Relaxed structures: La2Ni3Ge

In La2Ni3Ge, every Ge atom was replaced by Si, Ga or Sn. Each began in the structure of La2Ni3Ge, and the atoms and the lattice relaxed within its symmetry.

La2Ni3Ge (P-6m2), relaxed in LDA (VASP):
{"group": "P-6m2", "cell": {"a": 4.051, "c": 7.968}, "sites": [["Ge", "1f", "2/3", "1/3", 0.5], ["La", "2g", 0, 0, 0.2408], ["Ni", "1c", "1/3", "2/3", 0], ["Ni", "1d", "1/3", "2/3", 0.5], ["Ni", "1e", "2/3", "1/3", 0]]}

La2Ni3Ge (P-6m2), relaxed in r2SCAN+SOC (our DFT code):
{"group": "P-6m2", "cell": {"a": 4.117, "c": 8.207}, "sites": [["Ge", "1f", "2/3", "1/3", 0.5], ["La", "2g", 0, 0, 0.2438], ["Ni", "1c", "1/3", "2/3", 0], ["Ni", "1d", "1/3", "2/3", 0.5], ["Ni", "1e", "2/3", "1/3", 0]]}

La2Ni3Ge (P-6m2), relaxed in r2SCAN-L (VASP):
{"group": "P-6m2", "cell": {"a": 4.138, "c": 8.158}, "sites": [["Ge", "1f", "2/3", "1/3", 0.5], ["La", "2g", 0, 0, 0.2441], ["Ni", "1c", "1/3", "2/3", 0], ["Ni", "1d", "1/3", "2/3", 0.5], ["Ni", "1e", "2/3", "1/3", 0]]}

La2Ni3Si (P-6m2), relaxed in PBEsol (our DFT code):
{"group": "P-6m2", "cell": {"a": 4.038, "c": 8.11}, "sites": [["La", "2g", 0, 0, 0.2443], ["Ni", "1c", "1/3", "2/3", 0], ["Ni", "1d", "1/3", "2/3", 0.5], ["Ni", "1e", "2/3", "1/3", 0], ["Si", "1f", "2/3", "1/3", 0.5]]}

La2Ni3Si (P-6m2), relaxed in LDA (VASP):
{"group": "P-6m2", "cell": {"a": 4.002, "c": 8.031}, "sites": [["La", "2g", 0, 0, 0.2429], ["Ni", "1c", "1/3", "2/3", 0], ["Ni", "1d", "1/3", "2/3", 0.5], ["Ni", "1e", "2/3", "1/3", 0], ["Si", "1f", "2/3", "1/3", 0.5]]}

La2Ni3Si (P-6m2), relaxed in r2SCAN+SOC (our DFT code):
{"group": "P-6m2", "cell": {"a": 4.068, "c": 8.267}, "sites": [["La", "2g", 0, 0, 0.246], ["Ni", "1c", "1/3", "2/3", 0], ["Ni", "1d", "1/3", "2/3", 0.5], ["Ni", "1e", "2/3", "1/3", 0], ["Si", "1f", "2/3", "1/3", 0.5]]}

La2Ni3Si (P-6m2), relaxed in r2SCAN-L (VASP):
{"group": "P-6m2", "cell": {"a": 4.087, "c": 8.219}, "sites": [["La", "2g", 0, 0, 0.2461], ["Ni", "1c", "1/3", "2/3", 0], ["Ni", "1d", "1/3", "2/3", 0.5], ["Ni", "1e", "2/3", "1/3", 0], ["Si", "1f", "2/3", "1/3", 0.5]]}

La2Ni3Ga (P-6m2), relaxed in PBEsol (our DFT code):
{"group": "P-6m2", "cell": {"a": 4.104, "c": 8.034}, "sites": [["Ga", "1f", "2/3", "1/3", 0.5], ["La", "2g", 0, 0, 0.2369], ["Ni", "1c", "1/3", "2/3", 0], ["Ni", "1d", "1/3", "2/3", 0.5], ["Ni", "1e", "2/3", "1/3", 0]]}

La2Ni3Ga (P-6m2), relaxed in LDA (VASP):
{"group": "P-6m2", "cell": {"a": 4.058, "c": 7.956}, "sites": [["Ga", "1f", "2/3", "1/3", 0.5], ["La", "2g", 0, 0, 0.2362], ["Ni", "1c", "1/3", "2/3", 0], ["Ni", "1d", "1/3", "2/3", 0.5], ["Ni", "1e", "2/3", "1/3", 0]]}

La2Ni3Ga (P-6m2), relaxed in r2SCAN+SOC (our DFT code):
{"group": "P-6m2", "cell": {"a": 4.126, "c": 8.238}, "sites": [["Ga", "1f", "2/3", "1/3", 0.5], ["La", "2g", 0, 0, 0.2366], ["Ni", "1c", "1/3", "2/3", 0], ["Ni", "1d", "1/3", "2/3", 0.5], ["Ni", "1e", "2/3", "1/3", 0]]}

La2Ni3Sn (P-6m2), relaxed in PBEsol (our DFT code):
{"group": "P-6m2", "cell": {"a": 4.238, "c": 8.087}, "sites": [["La", "2g", 0, 0, 0.2279], ["Ni", "1c", "1/3", "2/3", 0], ["Ni", "1d", "1/3", "2/3", 0.5], ["Ni", "1e", "2/3", "1/3", 0], ["Sn", "1f", "2/3", "1/3", 0.5]]}

La2Ni3Sn (P-6m2), relaxed in LDA (VASP):
{"group": "P-6m2", "cell": {"a": 4.196, "c": 8.012}, "sites": [["La", "2g", 0, 0, 0.2259], ["Ni", "1c", "1/3", "2/3", 0], ["Ni", "1d", "1/3", "2/3", 0.5], ["Ni", "1e", "2/3", "1/3", 0], ["Sn", "1f", "2/3", "1/3", 0.5]]}

La2Ni3Sn (P-6m2), relaxed in r2SCAN+SOC (our DFT code):
{"group": "P-6m2", "cell": {"a": 4.263, "c": 8.292}, "sites": [["La", "2g", 0, 0, 0.2279], ["Ni", "1c", "1/3", "2/3", 0], ["Ni", "1d", "1/3", "2/3", 0.5], ["Ni", "1e", "2/3", "1/3", 0], ["Sn", "1f", "2/3", "1/3", 0.5]]}

La2Ni3Sn (P-6m2), held on the lattice of La2Ni3Ge, relaxed in r2SCAN (our DFT code):
{"group": "P-6m2", "cell": {"a": 4.117, "c": 8.208}, "sites": [["La", "2g", 0, 0, 0.2278], ["Ni", "1c", "1/3", "2/3", 0], ["Ni", "1d", "1/3", "2/3", 0.5], ["Ni", "1e", "2/3", "1/3", 0], ["Sn", "1f", "2/3", "1/3", 0.5]]}

La2Ni3Sn (P-6m2), held on the lattice of La2Ni3Ge, relaxed in PBEsol (our DFT code):
{"group": "P-6m2", "cell": {"a": 4.088, "c": 8.047}, "sites": [["La", "2g", 0, 0, 0.2277], ["Ni", "1c", "1/3", "2/3", 0], ["Ni", "1d", "1/3", "2/3", 0.5], ["Ni", "1e", "2/3", "1/3", 0], ["Sn", "1f", "2/3", "1/3", 0.5]]}

La2Ni3Sn (P-6m2), held on the lattice of La2Ni3Ge, relaxed in LDA (VASP):
{"group": "P-6m2", "cell": {"a": 4.052, "c": 7.968}, "sites": [["La", "2g", 0, 0, 0.2259], ["Ni", "1c", "1/3", "2/3", 0], ["Ni", "1d", "1/3", "2/3", 0.5], ["Ni", "1e", "2/3", "1/3", 0], ["Sn", "1f", "2/3", "1/3", 0.5]]}

La2Ni3Sn (P-6m2), held on the lattice of La2Ni3Ge, relaxed in r2SCAN+SOC (our DFT code):
{"group": "P-6m2", "cell": {"a": 4.117, "c": 8.207}, "sites": [["La", "2g", 0, 0, 0.2277], ["Ni", "1c", "1/3", "2/3", 0], ["Ni", "1d", "1/3", "2/3", 0.5], ["Ni", "1e", "2/3", "1/3", 0], ["Sn", "1f", "2/3", "1/3", 0.5]]}
